Relaxed crystal structures

Ti2Nb8Mo (C2/m), relaxed in r2SCAN:
{"group": "C2/m", "cell": {"a": 15.482, "b": 4.617, "c": 5.41, "beta": 90.3}, "sites": [["Ti", "4i", 0.2739, 0, 0.3636], ["Nb", "4i", 0.0906, 0, 0.4414], ["Nb", "4i", 0.1792, 0, 0.8998], ["Nb", "4i", 0.3588, 0, 0.8278], ["Nb", "4i", 0.4572, 0, 0.2687], ["Mo", "2a", 0, 0, 0]]}

Ti5CuGa3 (P63/mcm), relaxed in PBEsol:
{"group": "P6_3/mcm", "cell": {"a": 7.732, "c": 5.274}, "sites": [["Ti", "4d", "1/3", "2/3", 0], ["Ti", "6g", 0.3041, 0, 0.25], ["Cu", "2b", 0, 0, 0], ["Ga", "6g", 0.6413, 0, 0.25]]}

TiNiP2 (Pnma), relaxed in r2SCAN:
{"group": "Pnma", "cell": {"a": 5.227, "b": 3.309, "c": 12.229}, "sites": [["Ti", "4c", 0.018, 0.25, 0.1695], ["Ni", "4c", 0.0156, 0.25, 0.4143], ["P", "4c", 0.1377, 0.25, 0.694], ["P", "4c", 0.1856, 0.25, 0.964]]}

TiNiP2 (P63/mmc), relaxed in r2SCAN:
{"group": "P6_3/mmc", "cell": {"a": 3.36, "c": 11.257}, "sites": [["Ni", "2a", 0, 0, 0], ["Ti", "2b", 0, 0, 0.25], ["P", "4f", "1/3", "2/3", 0.1069]]}
